Relaxed surfaces of Sc2TcNi (Fm-3m)

Miller indices refer to the conventional cell with roughly a = 6.3 Å. A slab's termination, or an adsorbate's site, needn't be the most stable one. Unless it was free, the lattice is the bulk crystal's, which may come from another functional.

A (311) slab (14 Ni, 28 Sc and 14 Tc atoms), relaxed in r2SCAN+rVV10:
56
Lattice="7.7672 0 0 2.5891 8.5869 0 0 0 28.285" pbc="T T F"
Tc 5.079 7.831 7.568
Sc 4.972 0.978 7.864
Sc 6.268 5.024 7.88
Ni 2.647 1.384 8.664
Ni 4.049 5.955 8.652
Sc 9.192 6.661 8.817
Sc 7.795 2.274 8.905
Tc 5.248 3.097 9.303
Tc 6.53 7.406 9.254
Sc 2.652 3.88 9.66
Sc 3.884 8.194 10
Ni 6.429 0.368 10.25
Ni 7.786 4.71 10.179
Sc 3.934 1.2 10.873
Sc 5.218 5.405 10.852
Tc 1.31 1.998 11.213
Tc 2.551 6.204 11.173
Sc 6.517 2.725 11.75
Sc 7.801 7.009 11.781
Ni 3.867 3.519 12.199
Ni 5.219 7.795 12.257
Sc 1.301 4.287 12.648
Sc 7.746 0.011 12.733
Tc 5.189 0.768 13.211
Tc 6.485 5.079 13.194
Sc 3.873 5.864 13.639
Sc 2.586 1.556 13.682
Ni 7.767 2.342 14.143
Ni 9.062 6.635 14.143
Sc 5.182 3.128 14.603
Sc 6.483 7.406 14.646
Tc 2.578 3.915 15.074
Tc 3.871 8.192 15.091
Sc 6.467 0.396 15.637
Sc 7.788 4.673 15.552
Ni 5.137 5.476 16.028
Ni 3.9 1.165 16.086
Sc 1.25 1.959 16.535
Sc 2.555 6.262 16.504
Tc 6.457 2.685 17.072
Tc 7.805 7.067 17.112
Sc 3.833 3.484 17.412
Sc 5.138 7.866 17.433
Ni 1.339 4.316 18.035
Ni 10.337 8.561 18.106
Sc 6.472 5.076 18.285
Sc 5.115 0.804 18.625
Tc 2.519 1.587 18.982
Tc 3.827 5.865 19.031
Sc 7.739 2.41 19.38
Sc 8.932 6.61 19.468
Ni 5.12 3.3 19.621
Ni 6.308 7.315 19.633
Sc 2.795 3.706 20.421
Sc 4.088 8.247 20.405
Tc 5.277 5.44 20.717

A (311) slab (7 Ni, 14 Sc and 7 Tc atoms), relaxed in r2SCAN+rVV10 with the first 10 atoms held:
28
Lattice="4.4844 0 0 -2.2422 7.4365 0 0 0 27.807" pbc="T T F"
Ni 2.242 6.084 11.752
Sc 2.242 3.38 12.23
Tc 2.242 0.676 12.708
Sc 0 5.408 13.186
Ni 0 2.704 13.664
Sc 0 0 14.143
Tc 2.242 4.732 14.621
Sc 2.242 2.028 15.099
Ni 0 6.76 15.577
Sc 0 4.056 16.055
Sc 2.242 0.494 7.446
Ni 0 5.54 8.301
Sc 0 2.689 8.433
Tc 0 0.063 8.77
Sc 2.242 4.795 9.349
Ni 2.242 2.018 9.766
Sc 0 6.823 10.379
Tc 0 4.047 10.73
Sc 0 1.372 11.275
Tc 0 1.4 16.612
Sc 2.242 6.078 16.976
Ni 2.242 3.435 17.599
Sc 2.242 0.721 17.883
Tc 0 5.381 18.605
Sc 0 2.566 19.01
Ni 2.242 7.357 19.348
Sc 2.242 4.885 20.015
Tc 0 6.991 20.23

A (210) slab (8 Ni, 16 Sc and 8 Tc atoms), relaxed in r2SCAN+rVV10:
32
Lattice="6.3419 0 0 -3.1709 7.0904 0 0 0 26.2447" pbc="T T F"
Sc 1.674 6.284 7.544
Tc -1.585 6.297 8.042
Ni 3.227 4.429 8.426
Sc 1.672 2.123 8.729
Sc 4.749 2.3 8.826
Tc 6.29 0.049 9.445
Ni 3.286 0.09 9.522
Sc 1.527 4.912 10.309
Sc -1.571 4.995 10.377
Tc 3.164 2.811 10.888
Ni -0.014 2.771 10.951
Sc 1.588 0.737 11.69
Sc 4.734 0.737 11.727
Tc 0.019 5.689 12.417
Ni 3.141 5.689 12.406
Sc 1.578 3.534 13.118
Sc -1.578 3.556 13.127
Tc -0.019 1.402 13.828
Ni 3.201 1.402 13.838
Sc 1.608 6.354 14.518
Sc -1.588 6.354 14.555
Ni 0.014 4.319 15.293
Tc 3.178 4.279 15.356
Sc 1.571 2.096 15.868
Sc 4.814 2.179 15.936
Ni 3.056 7.001 16.723
Tc 0.051 7.041 16.799
Sc 1.593 4.791 17.419
Sc -1.672 4.968 17.516
Ni 3.115 2.661 17.819
Tc 1.585 0.793 18.203
Sc 4.668 0.807 18.701

A (310) slab (11 Ni, 22 Sc and 11 Tc atoms), relaxed in r2SCAN+rVV10:
44
Lattice="6.3419 0 0 0 10.0274 0 0 0 24.9274" pbc="T T F"
Tc 1.597 2.05 7.01
Sc 4.85 4.752 7.43
Sc 1.658 4.963 7.481
Ni 2.99 0.163 7.739
Tc 3.068 2.98 8.435
Sc 4.668 7.977 8.367
Sc 1.572 8.113 8.404
Ni 0.094 3.089 8.542
Sc 4.827 1.01 9.32
Ni 3.197 5.992 9.332
Tc 6.314 6.018 9.254
Sc 1.565 0.989 9.594
Tc 3.195 8.994 10.344
Ni 6.319 8.982 10.389
Sc 4.754 4.034 10.513
Sc 1.562 4.057 10.53
Ni 3.2 2.019 11.447
Sc 1.588 7.033 11.376
Sc 4.746 7.031 11.404
Tc 6.3 2.019 11.452
Sc 4.756 0.014 12.381
Tc 3.166 5.007 12.445
Ni 6.337 5.007 12.445
Sc 1.577 10.001 12.509
Tc 0.033 7.995 13.438
Ni 3.133 7.995 13.443
Sc 1.587 2.983 13.486
Sc 4.745 2.981 13.514
Sc 1.578 5.98 14.377
Sc 4.771 5.957 14.36
Ni 0.014 1.033 14.5
Tc 3.138 1.02 14.546
Sc 4.768 9.025 15.296
Tc 0.019 3.996 15.635
Ni 3.136 4.022 15.558
Sc 1.506 9.005 15.57
Ni 6.239 6.926 16.348
Sc 4.761 1.901 16.486
Sc 1.664 2.038 16.522
Tc 3.265 7.035 16.455
Ni 3.343 9.852 17.15
Sc 4.675 5.051 17.409
Sc 1.483 5.262 17.46
Tc 4.736 7.965 17.88

A (110) slab (7 Ni, 14 Sc and 7 Tc atoms), relaxed in r2SCAN+rVV10:
28
Lattice="4.4844 0 0 0 6.3419 0 0 0 28.3531" pbc="T T F"
Tc 0 0 7.499
Sc 2.242 1.574 7.454
Sc 2.242 4.768 7.454
Ni 0 3.171 7.669
Tc 2.242 3.171 9.618
Ni 2.242 0 9.665
Sc 0 1.569 9.704
Sc 0 4.773 9.704
Tc 0 0 11.949
Sc 2.242 1.591 11.936
Ni 0 3.171 11.935
Sc 2.242 4.751 11.936
Ni 2.242 0 14.177
Sc 0 1.583 14.177
Tc 2.242 3.171 14.177
Sc 0 4.759 14.177
Tc 0 0 16.404
Sc 2.242 1.591 16.417
Ni 0 3.171 16.418
Sc 2.242 4.751 16.417
Sc 0 1.569 18.649
Sc 0 4.773 18.649
Ni 2.242 0 18.689
Tc 2.242 3.171 18.735
Ni 0 3.171 20.684
Tc 0 0 20.854
Sc 2.242 1.574 20.899
Sc 2.242 4.768 20.899
